Relaxed structures: Pbam Y4C5(110) on I4/mmm In(110)

2 cells of Y4C5(110) on 9 of In(110), with [001] along [1-13]; the film is strained by +3.0% and −3.4% in the plane and +0.5% along its normal. The learned potential PET-MAD placed the film on the substrate, for up to three pairs of terminations. DFT then relaxed up to 6 Å on each side of the interface, with the rest of the substrate held and the rest of the film rigid, and the same atoms of each slab alone.

The interface (40 C, 45 In and 32 Y atoms), relaxed in r2SCAN+rVV10:
117
Lattice="-6.6761 3.3224 0 -3.1984 -13.2896 0 0 0 35.84" pbc="T T F"
In -6.551 -9.968 7.123
In -3.228 -9.968 7.123
In -6.582 -6.646 7.123
In -3.259 -6.646 7.123
In -6.613 -3.324 7.123
In -3.29 -3.324 7.123
In -6.644 -0.001 7.123
In -3.321 -0.001 7.123
In -6.675 3.321 7.123
In -4.874 -11.634 9.459
In -8.228 -8.311 9.459
In -4.905 -8.311 9.459
In -8.259 -4.989 9.459
In -4.936 -4.989 9.459
In -1.614 -4.989 9.459
In -4.967 -1.667 9.459
In -1.645 -1.667 9.459
In -4.998 1.656 9.459
In -6.552 -9.967 11.794
In -3.229 -9.967 11.794
In -6.583 -6.645 11.794
In -3.261 -6.645 11.794
In -6.614 -3.322 11.794
In -3.291 -3.322 11.794
In -6.645 0 11.794
In -3.322 0 11.794
In 0 0 11.794
In -8.229 -8.397 13.977
In -1.633 -5.099 13.991
In -4.92 -4.736 14.063
In -4.966 -7.937 14.232
In -4.38 -1.587 14.223
In -4.785 1.56 14.232
In -4.864 -11.239 14.256
In -8.316 -5.224 14.544
In -1.224 -0.987 14.521
In -6.392 0.057 16.225
In -2.795 -3.071 16.313
In -6.623 -2.854 16.298
In -4.13 -9.533 16.65
In -7.199 -8.068 16.678
In -2.885 -6.591 16.822
In -3.443 -12.631 16.907
In -5.683 -5.486 16.863
In -6.965 -11.223 17.008
C -3.453 -0.865 18.402
C -2.837 0.263 18.428
C -6.687 0.806 18.458
C -6.078 1.956 18.521
Y -8.484 -6.024 18.972
Y -1.21 -4.59 18.991
Y -4.58 -2.951 19.011
Y -5.125 -7.687 19.072
C -2.354 -6.68 19.5
C -5.72 -5.047 19.489
Y -4.883 -11.127 19.574
Y -8.212 -9.452 19.585
Y -1.568 -1.35 20.093
C -2.961 -7.611 20.212
C -6.354 -5.951 20.214
Y -4.893 0.287 20.166
C -2.638 -10.853 20.722
C -2.706 -3.394 20.654
C -6.043 -1.737 20.668
C -5.965 -9.208 20.772
Y -3.82 -5.454 21.279
Y -7.169 -3.8 21.274
C -2.452 0.746 21.299
C -5.804 2.413 21.314
Y -3.769 -9.02 21.927
Y -7.128 -7.354 21.925
C -2.973 -0.156 22.119
C -6.326 1.517 22.129
Y -7.582 -0.618 22.349
Y -4.233 -2.284 22.355
Y -3.461 -12.374 22.489
Y -6.787 -10.725 22.494
C -1.995 -5.984 22.888
C -5.333 -4.329 22.885
C -5.906 -5.427 23.35
C -2.572 -7.082 23.351
C -4.493 -10.377 23.963
C -7.832 -8.716 23.963
C -5.094 -11.499 24.35
C -8.432 -9.837 24.35
Y -3.625 -5.096 24.743
Y -6.964 -3.434 24.743
Y -2.998 -0.245 24.86
Y -6.336 1.417 24.86
C -4.259 -2.437 25.105
C -7.597 -0.775 25.105
Y -3.312 -8.442 25.338
Y -6.651 -6.78 25.338
Y -3.245 -11.988 25.966
Y -6.583 -10.327 25.966
C -1.43 -4.955 25.982
C -4.768 -3.294 25.982
C -4.447 -6.606 26.601
C -7.785 -4.945 26.601
C -1.186 -0.787 26.591
C -4.524 0.874 26.591
C -4.096 -9.854 27.049
C -7.434 -8.192 27.049
Y -2.335 -2.855 27.102
Y -5.673 -1.193 27.102
C -4.731 -10.814 27.728
C -8.069 -9.153 27.728
Y -2.199 -6.368 27.694
Y -5.537 -4.707 27.694
Y -2.67 0.425 28.122
Y -6.008 2.086 28.122
Y -5.303 -8.168 28.184
Y -8.641 -6.507 28.184
C -4.391 -2.786 28.724
C -7.729 -1.125 28.724
C -3.8 -1.671 28.794
C -7.138 -0.01 28.794

The strained slab of Pbam Y4C5(110) alone (40 C and 32 Y atoms), relaxed in r2SCAN+rVV10:
72
Lattice="-6.6761 3.3224 0 -3.1984 -13.2896 0 0 0 24" pbc="T T F"
C -3.481 -0.891 6.806
C -6.819 0.77 6.806
C -2.883 0.218 6.873
C -6.221 1.879 6.873
Y -5.185 -7.693 7.481
Y -8.524 -6.031 7.481
Y -1.258 -4.615 7.515
Y -4.596 -2.953 7.515
C -2.416 -6.648 7.901
C -5.754 -4.987 7.901
Y -4.938 -11.165 7.958
Y -8.276 -9.504 7.958
C -3.031 -7.63 8.548
C -6.369 -5.969 8.547
Y -1.608 -1.362 8.55
Y -4.946 0.299 8.55
C -2.678 -10.88 9.018
C -6.016 -9.219 9.018
C -2.741 -3.396 9.04
C -6.079 -1.735 9.04
Y -3.885 -5.5 9.657
Y -7.223 -3.839 9.657
C -2.503 0.749 9.671
C -5.841 2.41 9.671
Y -3.832 -9.057 10.292
Y -7.17 -7.396 10.292
C -3.008 -0.138 10.531
C -6.346 1.524 10.531
Y -4.276 -2.29 10.775
Y -7.614 -0.629 10.775
Y -3.515 -12.423 10.876
Y -6.853 -10.762 10.876
C -2.037 -5.993 11.284
C -5.375 -4.332 11.284
C -2.629 -7.12 11.639
C -5.967 -5.459 11.639
C -4.536 -10.385 12.329
C -7.874 -8.724 12.329
C -5.137 -11.507 12.716
C -8.475 -9.846 12.716
Y -3.668 -5.104 13.109
Y -7.006 -3.443 13.109
Y -3.04 -0.253 13.226
Y -6.378 1.408 13.226
C -4.301 -2.445 13.471
C -7.639 -0.784 13.471
Y -3.355 -8.45 13.704
Y -6.693 -6.789 13.704
Y -3.288 -11.996 14.332
Y -6.626 -10.335 14.332
C -1.473 -4.964 14.348
C -4.811 -3.303 14.348
C -4.489 -6.614 14.967
C -7.827 -4.953 14.967
C -1.228 -0.796 14.957
C -4.566 0.865 14.957
C -4.138 -9.862 15.415
C -7.476 -8.201 15.415
Y -2.377 -2.863 15.468
Y -5.715 -1.202 15.468
C -4.773 -10.822 16.094
C -8.111 -9.161 16.094
Y -2.242 -6.376 16.06
Y -5.58 -4.715 16.06
Y -2.713 0.417 16.488
Y -6.051 2.078 16.488
Y -5.346 -8.177 16.55
Y -8.684 -6.515 16.55
C -1.095 -4.456 17.09
C -4.434 -2.795 17.09
C -3.843 -1.68 17.16
C -7.181 -0.019 17.16
